Relaxed structures from a DFT study of Te on Ge's site at the coherent twin boundary on (111) in Ge (Fd-3m)

They can include metastable forms and reference structures, such as a clean host or a free molecule. Learned potentials proposed many of the starting structures, and made any amorphous part.

A guest at one site (Ge239Te), relaxed in r2SCAN:
240
Lattice="12.042 -6.9525 0 0 13.9049 0 0 0 32.7976" pbc="T T T"
Ge 6.019 -3.475 2.439
Ge 10.017 -3.469 2.431
Ge 4.013 -0.013 2.428
Ge 8.027 0.01 2.442
Ge 1.995 3.481 2.428
Ge 6.011 3.47 2.385
Ge 10.019 3.463 2.441
Ge 0 6.95 2.439
Ge 4.022 6.946 2.442
Ge 8.009 6.945 2.441
Ge 12.023 6.942 2.438
Ge 2.004 10.41 2.431
Ge 12.028 -4.635 3.225
Ge 3.999 2.309 3.198
Ge 2 12.734 3.225
Ge 6.024 -1.16 3.257
Ge 10.033 -1.155 3.257
Ge 8.005 2.324 3.273
Ge 12.037 2.315 3.255
Ge 2.007 5.797 3.257
Ge 6.015 5.77 3.273
Ge 10.018 5.784 3.253
Ge 4.017 9.266 3.257
Ge 8.024 9.266 3.255
Ge 4.981 2.876 5.337
Ge 8.039 -4.601 5.711
Ge 11.886 -4.582 5.678
Ge 6.026 -1.179 5.713
Ge 10.035 -1.141 5.712
Ge 8.067 2.277 5.737
Ge 1.992 5.808 5.713
Ge 6.006 5.847 5.737
Ge 10 5.773 5.708
Ge 0.035 9.262 5.711
Ge 4.03 9.261 5.712
Ge 1.975 12.585 5.678
Ge 8.043 -2.305 6.54
Ge 12.029 -2.291 6.549
Te 2.146 1.239 6.477
Ge 10.095 1.161 6.543
Ge 7.991 4.613 6.527
Ge 2.026 8.118 6.54
Ge 6.054 8.162 6.543
Ge 4.031 11.563 6.549
Ge 6.07 1.108 6.575
Ge 11.984 4.607 6.558
Ge 3.994 4.702 6.575
Ge 9.982 8.074 6.558
Ge 8.03 -2.315 9.019
Ge 12.041 -2.304 9.025
Ge 6.037 1.151 9.039
Ge 10.049 1.154 9.017
Ge 8.021 4.631 9.008
Ge 12.024 4.623 9.032
Ge 4.015 4.653 9.04
Ge 2.01 8.112 9.019
Ge 6.024 8.125 9.017
Ge 10.016 8.102 9.032
Ge 4.025 11.579 9.025
Ge 1.987 1.147 9.176
Ge 8.041 2.318 9.847
Ge 6.028 5.805 9.847
Ge 8.02 -4.628 9.855
Ge 11.998 -4.615 9.859
Ge 6.024 -1.161 9.857
Ge 10.03 -1.155 9.852
Ge 4.036 2.33 9.851
Ge 2.007 5.798 9.857
Ge 10.021 5.785 9.852
Ge 0.002 9.259 9.855
Ge 4.014 9.264 9.852
Ge 2.002 12.698 9.859
Ge 8.03 -4.634 12.308
Ge 12.038 -4.633 12.316
Ge 6.022 -1.167 12.308
Ge 10.035 -1.157 12.305
Ge 4.016 2.319 12.307
Ge 8.035 2.317 12.301
Ge 2.001 5.799 12.308
Ge 6.024 5.8 12.301
Ge 10.03 5.791 12.305
Ge 0.002 9.271 12.308
Ge 4.016 9.268 12.305
Ge 2.007 12.741 12.316
Ge 10.03 -3.471 13.129
Ge 4.017 -0.001 13.12
Ge 8.026 0 13.12
Ge 12.038 0.003 13.127
Ge 2.008 3.479 13.12
Ge 6.028 3.48 13.115
Ge 10.036 3.475 13.125
Ge 12.037 6.95 13.119
Ge 4.013 6.951 13.12
Ge 8.028 6.954 13.125
Ge 2.009 10.422 13.129
Ge 6.021 10.423 13.127
Ge 10.035 -3.476 15.583
Ge 0 0 15.576
Ge 4.013 -0.001 15.576
Ge 8.028 0 15.576
Ge 12.039 0.002 15.581
Ge 2.006 3.476 15.576
Ge 6.022 3.477 15.573
Ge 10.036 3.476 15.579
Ge 4.014 6.952 15.576
Ge 8.028 6.953 15.579
Ge 2.008 10.428 15.583
Ge 6.021 10.425 15.581
Ge 10.035 -5.794 16.395
Ge 4.015 -2.318 16.395
Ge 8.026 -2.317 16.395
Ge 2.006 1.158 16.393
Ge 6.02 1.159 16.391
Ge 10.032 1.159 16.397
Ge 0 4.636 16.395
Ge 4.014 4.634 16.391
Ge 8.028 4.635 16.393
Ge 2.006 8.109 16.395
Ge 6.02 8.109 16.397
Ge -0.001 11.587 16.395
Ge 4.014 -2.318 18.85
Ge 8.027 -2.318 18.85
Ge 2.006 1.158 18.849
Ge 6.02 1.159 18.847
Ge 0 4.635 18.85
Ge 4.014 4.634 18.847
Ge 8.027 4.634 18.848
Ge 2.006 8.11 18.85
Ge 10.035 -5.794 18.85
Ge 10.033 1.159 18.851
Ge 6.02 8.109 18.851
Ge 0 11.588 18.85
Ge 2.007 -1.16 19.665
Ge 6.02 -1.159 19.665
Ge 10.034 -1.16 19.665
Ge -0.001 2.317 19.665
Ge 4.013 2.317 19.664
Ge 8.026 2.317 19.665
Ge 12.041 2.317 19.664
Ge 2.006 5.792 19.665
Ge 6.02 5.792 19.665
Ge 10.033 5.793 19.665
Ge 4.013 9.269 19.665
Ge 8.027 9.269 19.664
Ge 8.028 -4.635 22.117
Ge 2.008 -1.159 22.117
Ge 6.021 -1.159 22.118
Ge 10.035 -1.159 22.117
Ge 0 2.318 22.117
Ge 4.014 2.317 22.117
Ge 8.027 2.318 22.118
Ge 2.007 5.793 22.118
Ge 6.021 5.792 22.118
Ge 10.035 5.794 22.118
Ge 0 9.27 22.117
Ge 4.013 9.27 22.117
Ge 10.034 -3.477 22.938
Ge 0.001 0 22.934
Ge 4.013 0 22.938
Ge 8.027 -0.001 22.936
Ge 12.04 0 22.936
Ge 2.006 3.475 22.938
Ge 6.019 3.475 22.939
Ge 10.034 3.475 22.937
Ge 4.013 6.951 22.936
Ge 8.027 6.952 22.937
Ge 2.006 10.428 22.938
Ge 6.02 10.427 22.936
Ge 10.034 -3.477 25.414
Ge 0.003 0.002 25.408
Ge 4.014 -0.001 25.414
Ge 8.026 0 25.411
Ge 12.039 0.001 25.411
Ge 2.006 3.476 25.414
Ge 6.02 3.475 25.415
Ge 10.035 3.476 25.413
Ge 4.013 6.951 25.411
Ge 8.028 6.952 25.413
Ge 2.006 10.428 25.414
Ge 6.02 10.426 25.411
Ge 8.028 -4.635 26.235
Ge 2.007 -1.158 26.234
Ge 6.022 -1.161 26.23
Ge 10.033 -1.158 26.231
Ge 0.001 2.317 26.234
Ge 4.014 2.317 26.235
Ge 8.029 2.317 26.233
Ge 2.005 5.795 26.23
Ge 6.021 5.794 26.233
Ge 10.041 5.797 26.225
Ge 0 9.27 26.235
Ge 4.014 9.267 26.231
Ge 2.006 -1.159 28.688
Ge 6.02 -1.163 28.681
Ge 10.031 -1.157 28.684
Ge -0.001 2.317 28.688
Ge 4.013 2.317 28.689
Ge 8.027 2.317 28.686
Ge 12.041 2.317 28.689
Ge 2.003 5.794 28.681
Ge 6.02 5.793 28.686
Ge 10.042 5.798 28.674
Ge 4.014 9.266 28.684
Ge 8.027 9.269 28.689
Ge 10.036 -5.794 29.503
Ge 8.027 -2.317 29.503
Ge 12.038 -2.315 29.497
Ge 2.007 1.158 29.506
Ge 6.02 1.153 29.499
Ge 10.034 1.159 29.505
Ge 4.009 4.637 29.499
Ge 8.04 4.642 29.483
Ge 2.007 8.11 29.503
Ge 6.021 8.11 29.505
Ge 0 11.588 29.503
Ge 4.014 11.582 29.497
Ge 8.044 4.644 31.929
Ge 10.033 -5.793 31.961
Ge 4.02 -2.32 31.951
Ge 8.026 -2.315 31.96
Ge 2.008 1.159 31.964
Ge 6.023 1.163 31.951
Ge 10.033 1.16 31.962
Ge 0.001 4.641 31.951
Ge 4.019 4.635 31.951
Ge 2.009 8.108 31.96
Ge 6.021 8.109 31.962
Ge 0 11.585 31.961
Ge 6.047 3.491 32.733
Ge 6.023 -3.478 32.778
Ge 10.038 -3.472 32.77
Ge 0 0 32.776
Ge 4.018 -0.006 32.769
Ge 8.025 0.002 32.779
Ge 2.004 3.483 32.769
Ge 10.034 3.478 32.778
Ge 4.015 6.949 32.78
Ge -0.001 6.955 32.778
Ge 8.029 6.95 32.778
Ge 2.012 10.428 32.77

A guest at one site (Ge239Te), relaxed in r2SCAN:
240
Lattice="12.042 -6.9525 0 0 13.9049 0 0 0 32.7976" pbc="T T T"
Ge 10.014 -3.468 2.415
Ge 4.024 -0.011 2.441
Ge 8.03 0 2.433
Ge 12.037 0 2.434
Ge 2.004 3.488 2.44
Ge 6.036 3.483 2.42
Ge 10.034 3.47 2.434
Ge 12.029 6.943 2.444
Ge 4.016 6.952 2.433
Ge 8.023 6.952 2.434
Ge 2.005 10.404 2.415
Ge 6.02 10.422 2.434
Ge 12.021 -4.625 3.216
Ge 4.027 2.323 3.218
Ge 2.007 12.72 3.216
Ge 6.032 -1.167 3.256
Ge 10.034 -1.159 3.259
Ge 8.028 2.314 3.26
Ge 12.04 2.316 3.261
Ge 2.007 5.805 3.256
Ge 6.019 5.793 3.26
Ge 10.023 5.785 3.257
Ge 4.015 9.267 3.259
Ge 8.027 9.267 3.261
Ge 11.807 -4.492 5.645
Ge 2.014 12.469 5.645
Ge 6.029 -1.167 5.711
Ge 10.011 -1.136 5.713
Ge 8.049 2.323 5.715
Ge 12.033 2.292 5.717
Ge 4.239 2.446 5.651
Ge 2.005 5.802 5.711
Ge 6.037 5.807 5.715
Ge 10.03 5.789 5.711
Ge 4.023 9.235 5.713
Ge 8.003 9.273 5.717
Ge 8.035 -2.322 6.544
Ge 8.023 4.63 6.545
Ge 2.008 8.117 6.544
Ge 12.015 -2.252 6.558
Ge 6.081 1.14 6.56
Te 1.999 1.153 6.571
Ge 10.026 1.159 6.554
Ge 12.001 4.586 6.558
Ge 4.029 4.694 6.56
Ge 6.018 8.101 6.554
Ge 9.973 8.097 6.558
Ge 4.058 11.529 6.558
Ge 8.034 -2.318 9.022
Ge 12.033 -2.304 9.029
Ge 6.04 1.155 9.031
Ge 10.033 1.159 9.028
Ge 8.027 4.633 9.023
Ge 12.035 4.621 9.029
Ge 4.022 4.65 9.031
Ge 2.011 8.113 9.022
Ge 6.022 8.107 9.028
Ge 10.021 8.109 9.029
Ge 4.023 11.571 9.029
Ge 2.015 1.162 9.341
Ge 6.026 -1.164 9.847
Ge 2.006 5.798 9.847
Ge 10.032 5.79 9.847
Ge 11.998 -4.609 9.877
Ge 10.028 -1.152 9.855
Ge 4.067 2.346 9.881
Ge 8.038 2.322 9.857
Ge 6.031 5.798 9.857
Ge 0 9.258 9.852
Ge 4.018 9.257 9.855
Ge 8.02 9.273 9.852
Ge 2.009 12.693 9.877
Ge 8.029 -4.633 12.307
Ge 12.034 -4.626 12.327
Ge 6.027 -1.16 12.303
Ge 10.036 -1.155 12.308
Ge 4.034 2.327 12.332
Ge 8.036 2.321 12.31
Ge 2.011 5.796 12.303
Ge 6.03 5.796 12.31
Ge 10.039 5.794 12.303
Ge 0.004 9.266 12.307
Ge 4.02 9.266 12.308
Ge 2.012 12.732 12.327
Ge 6.023 -3.477 13.122
Ge 10.024 -3.467 13.136
Ge 0.003 0 13.119
Ge 4.02 -0.001 13.12
Ge 8.03 0.002 13.121
Ge 2.011 3.479 13.12
Ge 6.041 3.486 13.142
Ge 10.041 3.477 13.121
Ge 0.003 6.952 13.122
Ge 4.019 6.951 13.121
Ge 8.033 6.955 13.121
Ge 2.011 10.412 13.136
Ge 6.023 -3.476 15.577
Ge 10.033 -3.473 15.588
Ge 0.002 -0.001 15.576
Ge 4.018 -0.001 15.577
Ge 8.03 0 15.577
Ge 2.01 3.477 15.577
Ge 6.03 3.479 15.592
Ge 10.04 3.477 15.577
Ge 0.003 6.951 15.577
Ge 4.017 6.951 15.577
Ge 8.033 6.953 15.577
Ge 2.01 10.422 15.588
Ge 10.037 -5.794 16.395
Ge 4.017 -2.319 16.395
Ge 8.026 -2.316 16.4
Ge 2.009 1.158 16.391
Ge 6.024 1.158 16.396
Ge 10.037 1.158 16.392
Ge 0.002 4.635 16.395
Ge 4.017 4.635 16.396
Ge 8.036 4.637 16.401
Ge 2.009 8.105 16.4
Ge 6.023 8.11 16.392
Ge 0.003 11.586 16.395
Ge 10.037 -5.796 18.849
Ge 4.016 -2.319 18.849
Ge 2.009 1.157 18.847
Ge 10.037 1.157 18.848
Ge 0.002 4.633 18.849
Ge 6.023 8.11 18.848
Ge 0.001 11.586 18.849
Ge 8.027 -2.318 18.853
Ge 6.022 1.156 18.85
Ge 4.014 4.634 18.85
Ge 8.032 4.635 18.854
Ge 2.008 8.107 18.853
Ge 6.02 -1.161 19.669
Ge 10.035 -1.161 19.664
Ge 0.001 2.315 19.663
Ge 4.015 2.315 19.663
Ge 8.029 2.315 19.664
Ge 2.007 5.79 19.669
Ge 6.022 5.792 19.664
Ge 10.037 5.792 19.669
Ge 0.001 9.268 19.664
Ge 4.015 9.268 19.664
Ge 8.029 9.268 19.664
Ge 2.007 12.744 19.663
Ge 6.02 -1.161 22.121
Ge 10.036 -1.161 22.116
Ge 0 2.315 22.115
Ge 4.014 2.315 22.116
Ge 8.028 2.315 22.116
Ge 2.007 5.79 22.121
Ge 6.021 5.792 22.116
Ge 10.036 5.792 22.12
Ge 0 9.268 22.117
Ge 4.015 9.268 22.116
Ge 8.028 9.267 22.117
Ge 2.007 12.744 22.115
Ge 10.035 -3.479 22.936
Ge 0.001 -0.002 22.937
Ge 4.011 -0.002 22.936
Ge 8.028 -0.003 22.936
Ge 12.041 -0.002 22.937
Ge 2.006 3.471 22.936
Ge 6.02 3.473 22.936
Ge 10.034 3.473 22.937
Ge 8.026 6.949 22.937
Ge 4.014 6.95 22.936
Ge 2.007 10.426 22.936
Ge 6.02 10.425 22.937
Ge 10.035 -3.479 25.412
Ge 4.011 -0.002 25.411
Ge 8.028 -0.003 25.411
Ge 12.04 -0.003 25.412
Ge 2.006 3.471 25.411
Ge 6.02 3.473 25.412
Ge 10.033 3.473 25.412
Ge 8.026 6.949 25.412
Ge 4.013 6.95 25.411
Ge 2.006 10.426 25.412
Ge 6.02 10.425 25.412
Ge 0 13.903 25.412
Ge 6.019 -1.16 26.226
Ge 10.034 -1.162 26.232
Ge 0 2.314 26.233
Ge 4.013 2.314 26.233
Ge 8.027 2.314 26.232
Ge 2.006 5.789 26.226
Ge 6.02 5.791 26.232
Ge 10.035 5.791 26.228
Ge -0.001 9.268 26.232
Ge 4.013 9.267 26.232
Ge 8.028 9.267 26.232
Ge 2.006 12.744 26.233
Ge 12.039 -4.639 28.687
Ge 6.016 -1.161 28.678
Ge 10.032 -1.163 28.685
Ge 4.012 2.314 28.687
Ge 8.025 2.314 28.685
Ge 12.04 2.314 28.685
Ge 2.005 5.787 28.678
Ge 6.018 5.79 28.685
Ge 10.034 5.791 28.679
Ge 4.011 9.266 28.685
Ge 8.026 9.266 28.685
Ge 2.004 12.742 28.687
Ge 8.021 -2.318 29.494
Ge 2.005 1.155 29.504
Ge 6.018 1.154 29.501
Ge 10.033 1.156 29.5
Ge -0.001 4.632 29.501
Ge 4.01 4.632 29.501
Ge 8.03 4.634 29.495
Ge 12.039 4.633 29.502
Ge 2.005 8.102 29.494
Ge 6.019 8.108 29.5
Ge 10.033 8.106 29.502
Ge 4.013 11.585 29.501
Ge 8.019 -2.315 31.946
Ge 8.033 4.636 31.949
Ge 2.006 8.099 31.946
Ge 12.04 -2.319 31.956
Ge 2.006 1.156 31.963
Ge 6.02 1.156 31.956
Ge 10.035 1.157 31.955
Ge 4.013 4.633 31.956
Ge 12.04 4.631 31.957
Ge 6.021 8.109 31.955
Ge 10.033 8.108 31.957
Ge 4.014 11.583 31.956
Ge 10.024 -3.473 32.757
Ge 4.014 -0.003 32.776
Ge 8.027 -0.002 32.772
Ge 2.006 3.475 32.776
Ge 6.027 3.478 32.761
Ge 10.034 3.474 32.774
Ge -0.001 6.95 32.773
Ge 4.014 6.95 32.772
Ge 12.041 6.95 32.778
Ge 8.027 6.95 32.774
Ge 2.006 10.415 32.757
Ge 6.02 10.426 32.773

A guest at one site (Ge239Te), relaxed in r2SCAN:
240
Lattice="12.042 -6.9525 0 0 13.9049 0 0 0 32.7976" pbc="T T T"
Ge 12.014 -6.906 2.435
Ge 10.035 -3.476 2.427
Ge 4.025 -0.006 2.437
Ge 8.034 0.003 2.435
Ge 12.038 -0.004 2.44
Ge 1.952 3.477 2.435
Ge 6.033 3.486 2.423
Ge 10.037 3.484 2.427
Ge 4.008 6.946 2.427
Ge 8.029 6.958 2.439
Ge 2.004 10.414 2.422
Ge 6.021 10.423 2.434
Ge 3.995 2.336 3.186
Ge 8.04 2.321 3.246
Ge 4.017 9.259 3.246
Ge 1.983 12.755 3.186
Ge 8.031 -4.628 3.257
Ge 12.009 -4.615 3.332
Ge 6.031 -1.164 3.254
Ge 10.032 -1.163 3.258
Ge 12.037 2.317 3.253
Ge 2.006 5.792 3.257
Ge 6.02 5.8 3.253
Ge 10.036 5.796 3.257
Ge 4.266 2.474 5.615
Ge 1.996 12.45 5.615
Ge 8.039 -4.64 5.712
Ge 6.021 -1.161 5.708
Ge 10.044 -1.165 5.714
Ge 8.125 2.331 5.698
Ge 1.948 5.787 5.713
Ge 6.042 5.788 5.711
Ge 10.009 5.845 5.714
Ge 4.051 9.177 5.699
Ge 0.017 9.255 5.711
Ge 0.208 2.198 5.79
Ge 10.09 -5.73 6.495
Ge 12.013 -2.395 6.495
Ge 8.032 -2.32 6.521
Ge 10.078 1.143 6.538
Ge 6.145 1.173 6.519
Ge 8.042 4.633 6.535
Ge 2.017 8.097 6.535
Ge 6.06 8.086 6.538
Ge 4.062 11.472 6.518
Ge 11.965 4.611 6.554
Ge 3.996 4.714 6.553
Te 2.789 0.707 6.896
Ge 8.024 -2.315 9
Ge 12.027 -2.284 8.971
Ge 6.018 1.164 8.999
Ge 10.029 1.169 9.013
Ge 4.003 4.65 9.031
Ge 8.024 4.638 9.012
Ge 12.025 4.638 9.032
Ge 2.002 8.113 9.012
Ge 6.01 8.113 9.013
Ge 9.998 8.109 8.971
Ge 4.009 11.588 8.999
Ge 1.978 1.176 9.333
Ge 11.944 -4.579 9.842
Ge 6.015 -1.156 9.818
Ge 10.024 -1.15 9.829
Ge 8.02 2.324 9.838
Ge 12.036 2.315 9.841
Ge 1.986 5.799 9.839
Ge 6.02 5.799 9.841
Ge 10.02 5.808 9.838
Ge 4.004 9.272 9.837
Ge 8.014 9.274 9.83
Ge 4.057 2.348 9.906
Ge 2.002 12.693 9.905
Ge 8.025 -4.63 12.286
Ge 12.028 -4.626 12.304
Ge 6.017 -1.156 12.28
Ge 10.03 -1.157 12.286
Ge 4.035 2.335 12.35
Ge 8.031 2.321 12.293
Ge 12.04 2.318 12.297
Ge 2 5.799 12.293
Ge 6.02 5.797 12.297
Ge 10.028 5.798 12.293
Ge 4.014 9.267 12.293
Ge 2.002 12.721 12.349
Ge 6.018 -3.473 13.106
Ge 10.022 -3.469 13.122
Ge 4.016 -0.001 13.121
Ge 8.023 0.001 13.106
Ge 12.033 0 13.112
Ge 2 3.484 13.117
Ge 6.042 3.489 13.141
Ge 10.034 3.48 13.113
Ge 4.01 6.951 13.113
Ge 8.024 6.96 13.112
Ge 12.032 6.955 13.116
Ge 2.007 10.404 13.14
Ge 12.037 -6.949 15.573
Ge 6.018 -3.473 15.565
Ge 10.027 -3.471 15.577
Ge 4.015 0 15.576
Ge 8.024 0.002 15.565
Ge 12.037 0.001 15.57
Ge 2.002 3.48 15.573
Ge 6.028 3.483 15.59
Ge 10.033 3.48 15.57
Ge 4.011 6.953 15.57
Ge 8.025 6.957 15.57
Ge 2.005 10.42 15.59
Ge 10.029 -5.79 16.39
Ge 8.02 -2.313 16.39
Ge 12.036 -2.315 16.39
Ge 2.004 1.16 16.387
Ge 6.02 1.16 16.392
Ge 10.03 1.161 16.386
Ge 4.01 4.637 16.39
Ge 8.032 4.643 16.397
Ge 12.038 4.637 16.39
Ge 2.002 8.104 16.397
Ge 6.016 8.114 16.386
Ge 4.012 11.587 16.392
Ge 10.031 -5.791 18.846
Ge 4.012 -2.316 18.847
Ge 8.023 -2.314 18.846
Ge 12.038 -2.315 18.846
Ge 2.004 1.161 18.844
Ge 6.019 1.16 18.847
Ge 10.031 1.161 18.843
Ge 4.01 4.638 18.846
Ge 12.038 4.638 18.846
Ge 6.017 8.114 18.843
Ge 8.028 4.64 18.851
Ge 2.003 8.109 18.851
Ge 8.023 -4.632 19.661
Ge 12.038 -4.633 19.661
Ge 2.003 -1.157 19.661
Ge 6.016 -1.157 19.665
Ge 10.03 -1.156 19.661
Ge 4.01 2.319 19.66
Ge 8.025 2.32 19.662
Ge 12.037 2.319 19.661
Ge 2.002 5.793 19.666
Ge 6.017 5.797 19.661
Ge 10.033 5.798 19.666
Ge 4.009 9.271 19.662
Ge 8.024 -4.632 22.114
Ge 12.039 -4.632 22.114
Ge 2.003 -1.156 22.114
Ge 6.017 -1.156 22.116
Ge 10.031 -1.156 22.114
Ge 4.011 2.321 22.113
Ge 8.025 2.321 22.115
Ge 12.038 2.32 22.114
Ge 2.003 5.795 22.118
Ge 6.017 5.797 22.114
Ge 10.033 5.797 22.118
Ge 4.011 9.272 22.115
Ge 12.039 -6.949 22.936
Ge 6.016 -3.474 22.935
Ge 10.031 -3.474 22.935
Ge 4.009 0.003 22.933
Ge 8.024 0.003 22.935
Ge 12.037 0.002 22.935
Ge 2.003 3.477 22.936
Ge 6.017 3.479 22.935
Ge 10.031 3.479 22.936
Ge 4.01 6.955 22.936
Ge 8.023 6.955 22.935
Ge 2.003 10.431 22.935
Ge 12.038 -6.949 25.412
Ge 6.016 -3.474 25.411
Ge 10.03 -3.474 25.412
Ge 4.008 0.003 25.409
Ge 8.023 0.003 25.411
Ge 12.037 0.003 25.412
Ge 2.002 3.478 25.412
Ge 6.016 3.479 25.412
Ge 10.03 3.478 25.412
Ge 4.01 6.955 25.412
Ge 8.023 6.955 25.412
Ge 2.002 10.431 25.412
Ge 8.024 -4.632 26.231
Ge 12.038 -4.632 26.234
Ge 2.004 -1.155 26.232
Ge 6.015 -1.155 26.228
Ge 10.031 -1.155 26.231
Ge 4.01 2.32 26.232
Ge 8.024 2.32 26.233
Ge 12.038 2.32 26.233
Ge 2.003 5.796 26.231
Ge 6.017 5.797 26.233
Ge 10.032 5.797 26.231
Ge 4.01 9.273 26.233
Ge 8.022 -4.631 28.684
Ge 12.036 -4.632 28.687
Ge 2.002 -1.156 28.685
Ge 6.013 -1.155 28.68
Ge 10.028 -1.156 28.684
Ge 4.009 2.319 28.685
Ge 8.023 2.32 28.687
Ge 12.037 2.32 28.686
Ge 2.001 5.794 28.684
Ge 6.016 5.796 28.686
Ge 10.031 5.798 28.684
Ge 4.009 9.272 28.687
Ge 10.029 -5.79 29.501
Ge 4.01 -2.314 29.501
Ge 8.019 -2.312 29.495
Ge 12.036 -2.314 29.501
Ge 2.003 1.161 29.504
Ge 6.016 1.161 29.501
Ge 10.031 1.161 29.502
Ge 4.009 4.636 29.501
Ge 8.025 4.639 29.499
Ge 12.039 4.639 29.501
Ge 2.002 8.112 29.499
Ge 6.017 8.114 29.502
Ge 8.02 -2.313 31.949
Ge 10.028 -5.786 31.956
Ge 4.011 -2.316 31.958
Ge 12.031 -2.315 31.956
Ge 1.998 1.164 31.961
Ge 6.018 1.16 31.958
Ge 10.031 1.161 31.959
Ge 4.007 4.633 31.957
Ge 8.029 4.643 31.954
Ge 12.04 4.642 31.957
Ge 2.001 8.106 31.954
Ge 6.016 8.113 31.959
Ge 12.033 -6.945 32.778
Ge 6.018 -3.473 32.775
Ge 10.022 -3.468 32.772
Ge 4.007 0.004 32.775
Ge 8.024 0.002 32.775
Ge 12.037 0.001 32.779
Ge 1.997 3.481 32.778
Ge 6.024 3.482 32.764
Ge 10.036 3.481 32.77
Ge 4.01 6.95 32.77
Ge 8.025 6.957 32.779
Ge 2.004 10.424 32.764
